Relaxed structures from a DFT study of interstitial H in amorphous InGaZnO4

They can include metastable forms and reference structures, such as a clean host or a free molecule. Learned potentials proposed many of the starting structures, and made any amorphous part.

A periodic cell (24 Ga, 24 In, 96 O and 24 Zn atoms), relaxed in r2SCAN:
168
Lattice="12.8387 0 0 0 12.8387 0 0 0 12.8387" pbc="T T T"
O 9.446 2.887 0.013
O 2.429 6.109 0.131
O 12.606 9.386 0.164
In 12.663 12.63 0.188
O 6.685 3.804 0.422
In 6.578 12.251 0.364
O 9.793 6.569 0.475
O 7.081 10.027 0.54
Zn 3.075 10.585 0.474
Zn 11.364 2.818 0.624
O 9.911 9.728 0.598
In 0.794 7.674 0.709
In 8.468 8.222 0.69
In 1.613 2.411 0.814
Ga 5.213 2.812 0.834
Zn 9.406 11.588 0.919
O 2.724 8.584 1.003
O 5.46 1.035 1.09
O 4.958 6.262 1.096
O 1.517 11.662 1.307
O 4.765 11.227 1.409
Zn 8.357 3.634 1.537
O 12.606 1.57 1.595
Ga 3.413 5.269 1.596
O 11.221 11.949 1.601
Zn 11.602 10.008 1.75
Zn 10.844 6.015 2.018
O 7.967 12.308 2
O 1.885 4.069 2.082
O 10.496 4.051 2.094
Zn 4.241 0.036 2.229
O 12.7 6.71 2.325
O 2.638 1.233 2.361
O 4.555 3.748 2.369
In 6.144 9.916 2.447
O 7.591 8.233 2.614
Zn 6.05 6.71 2.732
O 7.54 2.366 2.907
O 7.53 5.202 2.864
Ga 3.053 8.152 2.852
Ga 1.72 12.473 2.932
Zn 11.697 0.443 3.011
O 2.798 6.326 3.058
O 4.826 8.447 3.205
Ga 8.285 0.749 3.278
O 1.64 9.091 3.516
In 2.985 2.879 3.595
In 0.771 5.238 3.595
O 10.017 6.752 3.605
O 11.252 9.351 3.556
O 10.116 1.407 3.656
Ga 10.627 3.223 3.726
Zn 9.28 8.507 3.686
In 6.2 3.734 3.767
Zn 12.773 8.146 3.842
O 3.225 11.942 3.954
O 0.371 12.762 4.079
Ga 8.703 5.686 4.214
O 12.329 3.642 4.308
O 5.338 5.691 4.373
O 6.152 10.563 4.41
O 4.538 2.084 4.676
O 9.347 4.03 4.809
O 2.296 4.364 4.837
Zn 2.209 10.281 4.9
O 8.184 12.672 4.877
Ga 3.564 5.727 5.015
O 0.074 6.658 5.036
Zn 5.074 8.99 5.163
O 8.925 9.622 5.241
Zn 4.215 0.059 5.304
Ga 7.581 11.032 5.447
O 3.354 7.457 5.51
In 11.024 10.101 5.549
O 10.996 12.125 5.743
Zn 9.78 0.703 5.768
O 6.726 3.78 5.821
O 8.182 6.41 5.841
O 0.537 10.339 5.971
O 3.674 10.04 6.204
In 0.162 12.424 6.205
Ga 8.477 3.336 6.302
In 12.504 3.28 6.36
In 6.148 5.999 6.445
O 10.642 2.442 6.528
O 6.091 8.112 6.537
O 5.412 0.512 6.675
In 4.897 2.78 6.653
O 4.245 4.896 6.717
O 0.583 1.526 6.784
Ga 12.814 6.473 6.81
Zn 7.988 8.591 6.751
O 2.548 12.621 6.837
O 8.416 1.565 7.011
O 0.78 4.794 7.171
O 11.385 9.001 7.248
O 7.376 10.58 7.234
Zn 9.363 6.057 7.393
In 3.054 8.201 7.366
Ga 3.269 11.16 7.636
Ga 6.845 0.898 7.726
O 11.269 5.887 7.686
O 0.949 7.767 7.705
O 3.145 2.614 7.808
Ga 2.014 1.229 7.879
O 8.751 4.249 7.901
Ga 0.223 9.751 7.876
In 2.559 4.559 8.217
O 12.514 11.55 8.227
O 6.112 2.519 8.317
O 8.887 7.732 8.303
Zn 5.963 9.795 8.283
In 9.982 2.309 8.522
O 2.113 9.935 8.459
O 6.262 6.008 8.645
O 3.022 6.477 8.777
O 4.563 8.565 8.901
Zn 10.503 8.78 8.962
O 4.517 11.228 8.957
O 11.919 3.169 9.123
Ga 11.759 5.01 9.241
O 7.129 0.044 9.289
In 7.013 4.017 9.384
Ga 4.75 6.77 9.388
O 10.281 0.483 9.518
O 1.354 0.764 9.526
Ga 1.018 7.578 9.633
Ga 11.384 11.858 9.61
O 0.519 5.804 9.74
O 12.608 8.99 9.736
O 10.026 10.547 9.859
Zn 5.336 12.667 10.011
O 7.116 9.406 10.059
O 8.697 2.727 10.15
In 8.021 7.411 10.179
Zn 3.509 9.827 10.184
In 8.112 11.321 10.157
O 2.258 3.687 10.27
O 3.992 1.049 10.649
O 10.598 5.242 10.637
In 0.17 2.16 10.659
O 5.341 3.946 10.711
Ga 2.439 0.072 10.9
Ga 3.866 2.92 10.909
O 7.772 5.401 10.876
O 10.031 8.061 10.9
O 2.044 8.22 11.055
O 4.585 6.585 11.181
Zn 0.747 9.985 11.262
O 12.142 11.422 11.299
In 9.493 1.255 11.434
O 2.432 11.136 11.358
O 6.104 11.455 11.361
Zn 9.182 4.193 11.457
In 1.247 5.107 11.593
Zn 10.88 9.766 11.697
Ga 10.84 6.659 11.794
Ga 6.201 9.501 11.772
O 11.518 1.302 11.896
O 4.396 9.277 11.93
O 1.419 0.966 12.133
O 7.032 7.676 12.095
O 8.596 12.355 12.069
In 6.06 5.514 12.211
O 12.589 6.516 12.22
Ga 3.508 7.637 12.273
O 0.216 3.5 12.355
O 3.577 3.097 12.771

A periodic cell (24 Ga, 1 H, 24 In, 96 O and 24 Zn atoms, charge -1), relaxed in r2SCAN:
169
Lattice="12.8387 0 0 0 12.8387 0 0 0 12.8387" pbc="T T T"
O 2.434 6.065 0.113
O 12.624 9.333 0.143
In 12.676 12.57 0.299
Zn 3.179 10.568 0.438
In 6.636 12.291 0.398
O 6.674 3.814 0.479
O 9.812 6.628 0.453
O 7.116 10.043 0.518
In 8.469 8.286 0.639
O 9.927 9.778 0.578
Zn 11.362 2.753 0.712
In 0.839 7.633 0.659
In 1.607 2.371 0.786
Ga 5.216 2.787 0.867
O 2.769 8.555 0.959
Zn 9.414 11.638 1.032
O 4.976 6.22 1.068
O 5.495 1.033 1.177
O 1.561 11.619 1.318
Zn 8.384 3.608 1.518
O 4.781 11.177 1.484
Ga 3.417 5.243 1.577
O 12.683 1.536 1.685
Zn 11.621 9.943 1.719
O 11.254 11.886 1.709
Zn 10.87 6.013 1.972
O 1.9 4.042 2.059
O 10.535 4.051 2.085
O 7.899 12.189 2.185
O 2.712 1.216 2.331
O 12.747 6.673 2.287
Zn 4.3 12.822 2.287
O 4.566 3.704 2.432
In 6.268 9.982 2.48
O 7.645 8.244 2.585
Zn 6.091 6.76 2.679
O 7.588 5.248 2.837
Ga 3.127 8.167 2.791
O 7.557 2.365 2.92
Ga 1.771 12.478 2.911
O 2.843 6.333 3.031
O 4.905 8.447 3.146
Zn 11.696 0.343 3.164
Ga 8.329 0.74 3.339
O 10.115 1.412 3.449
O 1.717 9.081 3.489
O 11.333 9.301 3.518
In 2.976 2.829 3.605
In 0.747 5.183 3.573
O 10.093 6.703 3.599
Ga 10.618 3.173 3.701
In 6.278 3.814 3.709
Zn 9.346 8.462 3.662
Zn 0.018 8.134 3.795
O 3.235 11.932 3.981
O 0.502 0.035 4.106
Ga 8.758 5.68 4.208
O 12.304 3.612 4.327
O 5.361 5.723 4.34
O 6.087 10.555 4.456
O 9.345 3.998 4.801
O 2.321 4.372 4.794
O 4.373 1.986 4.89
Ga 3.549 5.791 4.904
Zn 2.277 10.29 4.863
O 0.116 6.647 4.994
O 8.198 12.722 4.965
Zn 5.061 8.958 5.128
O 9.032 9.489 5.222
Zn 4.111 0.084 5.42
O 3.416 7.524 5.443
O 11.076 12.148 5.408
In 11.001 10.091 5.493
Ga 7.005 11.52 5.671
O 6.687 3.784 5.793
O 8.174 6.391 5.82
O 0.623 10.35 5.951
Zn 9.666 0.313 6.226
O 3.702 10.044 6.231
In 0.17 12.405 6.154
Ga 8.46 3.302 6.274
In 12.438 3.201 6.368
In 6.131 6.045 6.402
O 10.588 2.326 6.537
O 5.779 12.776 6.464
In 4.752 3.064 6.624
O 6.103 8.142 6.554
Zn 8.03 8.589 6.567
O 4.153 5.068 6.686
O 0.575 1.48 6.799
Ga 12.758 6.485 6.76
O 2.71 12.693 6.942
O 8.313 1.625 7.098
O 0.674 4.777 7.121
O 11.435 9.011 7.204
O 7.326 10.511 7.24
In 3.048 8.192 7.32
Zn 9.308 6.08 7.422
O 0.959 7.743 7.639
Ga 6.723 0.926 7.725
O 11.225 5.971 7.699
Ga 3.296 11.136 7.675
H 9.427 12.159 7.692
O 3.033 2.707 7.771
Ga 0.262 9.737 7.828
Ga 1.986 1.257 7.934
O 8.706 4.252 7.876
O 5.894 2.48 8.239
O 12.539 11.548 8.155
In 2.379 4.605 8.281
O 8.871 7.792 8.279
Zn 5.909 9.624 8.255
In 9.974 2.33 8.531
O 2.125 9.912 8.46
O 6.159 5.885 8.568
O 2.94 6.511 8.785
O 4.526 8.479 8.906
Zn 10.624 8.717 8.944
O 4.564 11.159 8.97
In 8.316 11.204 9.008
O 11.901 3.214 9.107
Ga 11.754 5.046 9.219
O 7.117 0.041 9.272
In 6.988 3.969 9.326
Ga 4.705 6.689 9.37
O 1.287 0.768 9.551
Ga 1.111 7.544 9.588
Ga 11.498 11.875 9.601
O 10.758 0.73 9.687
O 0.547 5.771 9.706
O 12.668 8.947 9.688
O 10.138 10.577 9.793
O 7.163 9.55 9.976
O 8.665 2.685 10.129
Zn 5.368 12.595 10.077
In 8.054 7.505 10.176
Zn 3.54 9.812 10.211
O 2.395 3.79 10.28
O 3.952 1.037 10.563
O 10.57 5.306 10.587
In 12.693 1.942 10.675
O 5.455 3.818 10.755
O 7.761 5.429 10.788
Ga 2.412 0.066 10.908
Ga 3.904 2.896 10.906
O 10.076 8.106 10.866
O 2.059 8.182 11.069
O 4.571 6.465 11.156
Zn 0.753 9.935 11.269
O 12.193 11.416 11.306
Zn 9.171 4.233 11.396
O 2.442 11.115 11.35
In 9.422 1.249 11.499
In 1.23 5.026 11.586
O 5.782 11.517 11.559
Ga 6.247 9.676 11.702
Zn 10.807 9.87 11.668
Ga 10.86 6.695 11.775
O 4.463 9.2 11.884
O 7.052 7.728 12.021
O 1.351 0.909 12.132
O 11.398 1.216 12.177
In 6.106 5.487 12.183
O 12.594 6.45 12.209
O 0.178 3.402 12.273
Ga 3.558 7.588 12.25
O 8.555 12.486 12.318
O 9.439 2.984 12.805
O 3.598 3.057 12.777

A periodic cell (24 Ga, 1 H, 24 In, 96 O and 24 Zn atoms, charge -1), relaxed in HSE06:
169
Lattice="12.8387 0 0 0 12.8387 0 0 0 12.8387" pbc="T T T"
O 2.456 6.086 0.117
O 12.648 9.342 0.165
In 12.672 12.616 0.238
Zn 3.153 10.582 0.449
In 6.649 12.308 0.407
O 6.683 3.796 0.453
O 9.835 6.67 0.472
O 7.108 10.06 0.533
In 8.47 8.306 0.644
O 9.921 9.792 0.572
Zn 11.37 2.779 0.654
In 0.839 7.65 0.695
In 1.628 2.382 0.825
Ga 5.232 2.78 0.882
O 2.768 8.556 0.957
Zn 9.405 11.651 1.028
O 5.007 6.179 1.074
O 5.492 1.026 1.187
O 1.544 11.67 1.307
Zn 8.396 3.575 1.495
O 4.759 11.172 1.491
O 12.657 1.55 1.622
Ga 3.434 5.252 1.583
O 11.264 11.917 1.647
Zn 11.618 9.976 1.716
Zn 10.859 6.013 1.993
O 10.516 4.05 2.085
O 1.934 4.05 2.075
O 7.899 12.2 2.187
O 12.758 6.659 2.297
Zn 4.285 12.819 2.287
O 2.7 1.238 2.361
O 4.595 3.688 2.449
In 6.244 9.979 2.472
O 7.645 8.252 2.573
Zn 6.105 6.761 2.682
Ga 3.129 8.168 2.792
O 7.561 2.367 2.917
O 7.609 5.248 2.854
Ga 1.754 12.494 2.915
O 2.856 6.337 3.027
Zn 11.696 0.364 3.102
O 4.902 8.448 3.141
Ga 8.325 0.741 3.339
O 10.114 1.411 3.463
O 1.717 9.071 3.494
O 11.34 9.308 3.522
In 3.008 2.847 3.62
In 0.762 5.186 3.58
O 10.093 6.697 3.624
Ga 10.613 3.172 3.692
In 6.303 3.832 3.701
Zn 9.334 8.451 3.668
Zn 0.014 8.123 3.816
O 3.211 11.945 3.983
O 0.47 0.042 4.09
Ga 8.774 5.66 4.23
O 12.306 3.612 4.307
O 5.369 5.726 4.33
O 6.096 10.542 4.443
O 9.362 3.978 4.827
O 2.324 4.384 4.788
O 4.335 1.99 4.937
Ga 3.564 5.794 4.906
Zn 2.276 10.29 4.868
O 0.109 6.623 5.012
O 8.187 12.711 4.952
Zn 5.065 8.953 5.134
O 9.035 9.454 5.239
Zn 4.102 0.087 5.435
O 3.401 7.519 5.446
O 11.069 12.118 5.416
In 10.976 10.082 5.496
Ga 6.999 11.509 5.666
O 6.676 3.776 5.773
O 8.177 6.352 5.836
O 0.647 10.39 5.976
In 0.138 12.413 6.143
Zn 9.665 0.324 6.191
O 3.7 10.024 6.238
In 12.465 3.159 6.323
Ga 8.427 3.316 6.282
In 6.132 6.033 6.395
O 5.794 12.776 6.446
O 6.101 8.108 6.539
O 10.649 2.282 6.583
In 4.742 3.082 6.639
Zn 8.01 8.582 6.587
O 4.169 5.069 6.658
O 0.639 1.465 6.76
Ga 12.763 6.453 6.777
O 2.767 12.689 6.982
O 8.327 1.632 7.074
O 0.643 4.729 7.15
O 11.461 9.028 7.196
O 7.29 10.487 7.231
In 3.042 8.164 7.321
Zn 9.311 6.07 7.441
H 9.377 12.044 7.579
Ga 6.737 0.931 7.696
O 11.234 5.975 7.739
O 0.967 7.707 7.651
Ga 3.297 11.106 7.679
O 3.039 2.722 7.812
Ga 0.259 9.775 7.837
Ga 2.017 1.246 7.93
O 8.71 4.24 7.878
O 5.92 2.488 8.21
O 12.525 11.58 8.174
In 2.332 4.579 8.328
O 8.866 7.778 8.298
Zn 5.896 9.624 8.296
In 9.966 2.32 8.539
O 2.115 9.893 8.453
O 6.149 5.848 8.55
O 2.955 6.45 8.785
O 4.508 8.441 8.88
Zn 10.62 8.717 8.927
O 4.541 11.13 8.994
In 8.328 11.221 8.957
O 7.1 0.021 9.228
O 11.887 3.187 9.186
Ga 11.754 5.027 9.242
In 6.978 3.969 9.332
Ga 4.709 6.659 9.36
O 10.431 0.58 9.606
O 1.315 0.788 9.555
Ga 1.087 7.55 9.583
Ga 11.442 11.885 9.598
O 0.551 5.763 9.724
O 12.666 8.955 9.684
O 10.114 10.545 9.769
O 7.161 9.561 9.976
O 8.644 2.714 10.124
Zn 5.378 12.572 10.074
In 8.068 7.533 10.2
Zn 3.511 9.788 10.211
O 2.304 3.713 10.328
O 3.964 1.032 10.572
O 10.599 5.303 10.629
In 0.069 2.097 10.71
O 5.403 3.842 10.722
O 7.743 5.446 10.794
Ga 2.43 0.061 10.91
Ga 3.884 2.881 10.927
O 10.083 8.098 10.87
O 2.075 8.183 11.033
O 4.59 6.488 11.156
Zn 0.721 9.943 11.274
O 12.149 11.422 11.3
Zn 9.165 4.233 11.376
O 2.415 11.119 11.354
In 9.457 1.25 11.451
In 1.243 5.082 11.615
Zn 10.764 9.883 11.649
O 5.806 11.533 11.577
Ga 6.251 9.693 11.707
Ga 10.872 6.709 11.794
O 4.466 9.209 11.873
O 11.483 1.272 11.997
O 7.074 7.763 12.027
O 1.41 0.951 12.14
In 6.09 5.467 12.172
O 12.617 6.503 12.207
Ga 3.551 7.609 12.225
O 0.231 3.469 12.355
O 8.558 12.564 12.358
O 9.474 2.967 12.782
O 3.617 3.058 12.794

A periodic cell (24 Ga, 1 H, 24 In, 96 O and 24 Zn atoms, charge +1), relaxed in r2SCAN:
169
Lattice="12.8387 0 0 0 12.8387 0 0 0 12.8387" pbc="T T T"
O 2.447 6.061 0.143
O 12.625 9.384 0.155
In 12.642 12.619 0.177
O 6.641 3.796 0.283
In 6.578 12.241 0.334
O 9.791 6.561 0.448
Zn 3.047 10.55 0.517
Zn 11.343 2.793 0.589
O 9.94 9.74 0.564
O 7.103 10.013 0.555
In 0.822 7.687 0.706
In 8.521 8.249 0.749
Ga 5.221 2.787 0.831
In 1.575 2.382 0.856
Zn 9.399 11.592 0.878
O 2.761 8.553 0.984
O 5.429 1.008 1.051
O 4.965 6.279 1.154
O 1.504 11.657 1.313
O 4.771 11.194 1.392
Zn 8.372 3.625 1.455
O 12.581 1.542 1.586
Ga 3.425 5.245 1.612
O 11.205 11.939 1.58
Zn 11.617 10.005 1.745
O 10.504 4.031 2.032
Zn 10.899 5.992 1.956
O 7.951 12.304 1.964
O 1.931 4.04 2.101
Zn 4.219 12.825 2.207
O 12.746 6.682 2.305
O 2.645 1.211 2.368
O 4.593 3.694 2.399
In 6.211 9.978 2.498
O 7.609 8.246 2.645
O 7.585 5.232 2.737
O 7.515 2.371 2.791
Zn 6.072 6.815 2.765
Ga 3.098 8.163 2.835
Zn 11.685 0.401 3.002
Ga 1.71 12.445 2.951
O 2.841 6.325 3.071
Ga 8.275 0.762 3.225
O 4.862 8.487 3.203
O 10.072 6.725 3.541
O 1.679 9.075 3.509
O 11.322 9.354 3.542
O 10.108 1.397 3.594
In 3.01 2.827 3.627
In 0.802 5.225 3.59
Ga 10.654 3.196 3.66
In 6.297 3.826 3.682
Zn 12.804 8.14 3.827
Zn 9.316 8.462 3.755
O 3.204 11.907 3.963
Ga 8.75 5.667 4.128
O 0.361 12.782 4.085
O 12.351 3.623 4.255
O 5.386 5.726 4.344
O 6.095 10.613 4.455
O 9.338 3.983 4.719
O 2.349 4.356 4.836
O 8.188 12.714 4.825
O 4.395 1.946 4.875
Zn 2.249 10.265 4.9
Ga 3.581 5.769 4.958
O 0.12 6.65 5.022
Zn 5.085 9.013 5.175
O 9.02 9.536 5.263
Zn 4.177 0.02 5.386
O 3.442 7.492 5.502
In 11 10.092 5.549
Zn 9.777 0.678 5.704
O 6.72 3.744 5.734
O 8.182 6.349 5.748
Ga 7.092 11.498 5.701
O 11.005 12.117 5.764
O 0.617 10.371 6.002
Ga 8.479 3.318 6.223
O 3.689 10.017 6.243
In 0.15 12.42 6.206
In 12.55 3.226 6.292
In 6.17 6.112 6.396
O 5.843 12.792 6.44
O 10.688 2.399 6.464
In 4.827 3.026 6.587
O 6.158 8.201 6.572
O 0.694 1.504 6.742
O 4.242 5.032 6.699
Zn 8.057 8.771 6.723
Ga 12.806 6.481 6.793
O 2.779 12.67 6.929
O 8.432 1.576 7
O 0.741 4.769 7.154
O 11.466 8.977 7.236
Zn 9.375 6.117 7.29
O 7.419 10.635 7.338
In 3.088 8.154 7.381
Ga 6.859 0.865 7.681
O 11.26 5.929 7.679
O 0.999 7.72 7.704
Ga 3.304 11.107 7.683
O 8.789 4.265 7.797
Ga 2.073 1.232 7.908
O 3.182 2.661 7.879
Ga 0.269 9.746 7.876
O 6.087 2.494 8.148
O 12.551 11.545 8.232
In 2.445 4.55 8.299
O 8.882 7.744 8.265
Zn 5.989 9.69 8.294
In 10.024 2.272 8.452
O 2.142 9.896 8.5
O 6.26 5.927 8.58
O 3.019 6.417 8.841
O 4.591 8.45 8.924
Zn 10.532 8.766 8.916
O 4.562 11.124 8.995
O 11.905 3.16 9.11
In 7.158 4.055 9.226
Ga 11.744 5.003 9.204
O 7.092 0.121 9.318
H 5.204 2.91 9.407
Ga 4.769 6.658 9.41
O 10.26 0.458 9.473
O 1.339 0.736 9.516
Ga 1.049 7.537 9.631
Ga 11.388 11.848 9.586
O 0.521 5.758 9.739
O 12.651 8.959 9.736
O 10.031 10.536 9.812
In 8.104 11.32 10.046
Zn 5.311 12.594 10.029
O 8.701 2.741 10.06
O 7.15 9.374 10.079
O 5.098 3.551 10.166
In 8.085 7.42 10.167
Zn 3.53 9.738 10.209
O 2.088 3.582 10.319
O 10.587 5.257 10.608
O 3.919 0.933 10.655
In 0.168 2.165 10.658
O 7.724 5.376 10.828
O 10.065 8.064 10.859
Ga 2.36 12.806 10.9
Ga 3.64 2.759 10.966
O 2.081 8.127 11.066
O 4.635 6.36 11.205
Zn 0.734 9.945 11.259
O 12.144 11.418 11.277
In 9.472 1.24 11.371
Zn 9.188 4.188 11.4
O 2.426 11.048 11.388
O 6.106 11.411 11.354
In 1.184 5.098 11.64
Zn 10.872 9.781 11.661
Ga 10.845 6.668 11.775
Ga 6.238 9.498 11.784
O 11.497 1.294 11.863
O 4.46 9.138 11.889
O 8.586 12.34 12.012
O 1.416 0.959 12.129
O 7.117 7.659 12.126
O 12.582 6.525 12.233
Ga 3.546 7.535 12.255
O 0.184 3.481 12.405
In 6.232 5.693 12.384
O 9.417 2.875 12.781
O 3.584 3.107 12.775

A periodic cell (24 Ga, 1 H, 24 In, 96 O and 24 Zn atoms, charge +1), relaxed in HSE06:
169
Lattice="12.8387 0 0 0 12.8387 0 0 0 12.8387" pbc="T T T"
O 2.456 6.061 0.121
O 12.627 9.37 0.164
In 12.644 12.634 0.179
O 6.635 3.813 0.281
In 6.57 12.245 0.355
O 9.816 6.603 0.457
Zn 3.024 10.559 0.528
Zn 11.351 2.806 0.588
O 9.925 9.757 0.566
O 7.088 10.017 0.565
In 0.819 7.679 0.713
In 8.522 8.263 0.748
Ga 5.225 2.789 0.824
In 1.58 2.386 0.853
Zn 9.401 11.615 0.872
O 2.749 8.546 0.974
O 5.433 1.012 1.056
O 4.975 6.259 1.143
O 1.496 11.681 1.325
Zn 8.369 3.613 1.448
O 4.763 11.197 1.397
O 12.591 1.55 1.58
Ga 3.427 5.252 1.601
O 11.213 11.946 1.568
Zn 11.608 10.013 1.748
O 7.959 12.334 1.949
O 10.505 4.023 2.044
Zn 10.889 5.99 1.973
O 1.944 4.043 2.088
Zn 4.214 12.832 2.212
O 12.756 6.67 2.304
O 2.639 1.228 2.374
O 4.604 3.687 2.397
In 6.188 9.959 2.488
O 7.61 8.244 2.627
O 7.517 2.374 2.796
O 7.596 5.224 2.759
Zn 6.076 6.804 2.757
Ga 3.097 8.157 2.825
Zn 11.685 0.409 2.989
Ga 1.701 12.473 2.96
O 2.844 6.324 3.055
Ga 8.275 0.768 3.228
O 4.857 8.478 3.191
O 1.692 9.07 3.515
O 10.11 1.398 3.598
In 3.025 2.842 3.614
In 0.805 5.218 3.583
O 10.068 6.702 3.564
O 11.335 9.343 3.551
Ga 10.653 3.193 3.669
In 6.299 3.83 3.671
Zn 12.82 8.128 3.838
Zn 9.309 8.438 3.751
O 3.191 11.932 3.966
O 0.348 12.789 4.09
Ga 8.756 5.64 4.151
O 12.351 3.625 4.254
O 5.383 5.719 4.333
O 6.1 10.597 4.431
O 9.347 3.96 4.746
O 2.345 4.361 4.808
O 8.184 12.709 4.817
O 4.362 1.962 4.895
Ga 3.582 5.767 4.949
Zn 2.25 10.276 4.9
O 0.126 6.626 5.025
Zn 5.083 9.005 5.173
O 9.034 9.492 5.269
Zn 4.154 0.046 5.409
O 3.433 7.481 5.503
In 10.983 10.083 5.542
Zn 9.778 0.672 5.701
O 6.701 3.723 5.713
Ga 7.068 11.502 5.681
O 8.174 6.303 5.766
O 10.992 12.094 5.769
O 0.634 10.404 6.018
Ga 8.441 3.321 6.23
O 3.688 10.005 6.247
In 0.117 12.423 6.208
In 12.577 3.191 6.267
In 6.157 6.096 6.383
O 5.854 12.808 6.423
O 10.739 2.354 6.49
O 6.154 8.166 6.548
In 4.818 3.03 6.595
O 0.726 1.481 6.724
O 4.239 5.02 6.668
Zn 8.034 8.764 6.721
Ga 12.818 6.45 6.794
O 8.442 1.583 6.994
O 2.828 12.673 6.977
O 0.728 4.733 7.163
O 11.469 9.018 7.24
Zn 9.373 6.114 7.312
O 7.383 10.615 7.296
In 3.08 8.138 7.375
Ga 6.868 0.867 7.67
O 11.268 5.936 7.691
O 0.996 7.702 7.699
Ga 3.304 11.084 7.688
O 8.787 4.252 7.797
Ga 2.082 1.227 7.918
O 3.175 2.669 7.885
Ga 0.266 9.772 7.876
O 6.095 2.495 8.133
O 12.546 11.565 8.247
In 2.429 4.541 8.306
O 8.875 7.745 8.286
Zn 5.982 9.7 8.307
In 10.033 2.28 8.447
O 6.228 5.875 8.548
O 2.136 9.879 8.49
O 3.03 6.394 8.814
O 4.59 8.431 8.899
Zn 10.521 8.796 8.909
O 4.55 11.1 9.01
O 11.889 3.17 9.156
In 7.158 4.056 9.219
Ga 11.748 5.011 9.213
O 7.08 0.088 9.292
H 5.235 2.876 9.425
Ga 4.77 6.644 9.387
O 10.276 0.486 9.488
O 1.335 0.76 9.527
Ga 1.033 7.548 9.618
Ga 11.38 11.86 9.596
O 0.525 5.766 9.744
O 12.651 8.971 9.732
O 10.013 10.563 9.822
O 8.703 2.746 10.05
Zn 5.304 12.576 10.031
O 7.158 9.391 10.1
In 8.098 11.342 10.1
O 5.135 3.499 10.19
In 8.111 7.45 10.196
Zn 3.513 9.716 10.206
O 2.105 3.594 10.325
O 3.907 0.922 10.649
O 10.593 5.288 10.613
In 0.164 2.17 10.67
O 7.716 5.4 10.806
O 10.077 8.08 10.87
Ga 2.347 12.809 10.905
Ga 3.645 2.749 10.963
O 2.095 8.129 11.031
O 4.648 6.371 11.188
Zn 0.723 9.95 11.263
O 12.134 11.427 11.289
In 9.487 1.267 11.369
Zn 9.188 4.206 11.369
O 2.411 11.053 11.39
O 6.122 11.427 11.376
In 1.19 5.1 11.634
Zn 10.869 9.797 11.67
Ga 10.863 6.687 11.784
Ga 6.233 9.507 11.792
O 11.503 1.302 11.872
O 4.464 9.13 11.88
O 8.587 12.383 12.011
O 1.413 0.964 12.134
O 7.131 7.662 12.134
O 12.601 6.531 12.228
Ga 3.538 7.535 12.228
O 0.203 3.487 12.4
In 6.228 5.699 12.365
O 9.428 2.903 12.762
O 3.591 3.088 12.77
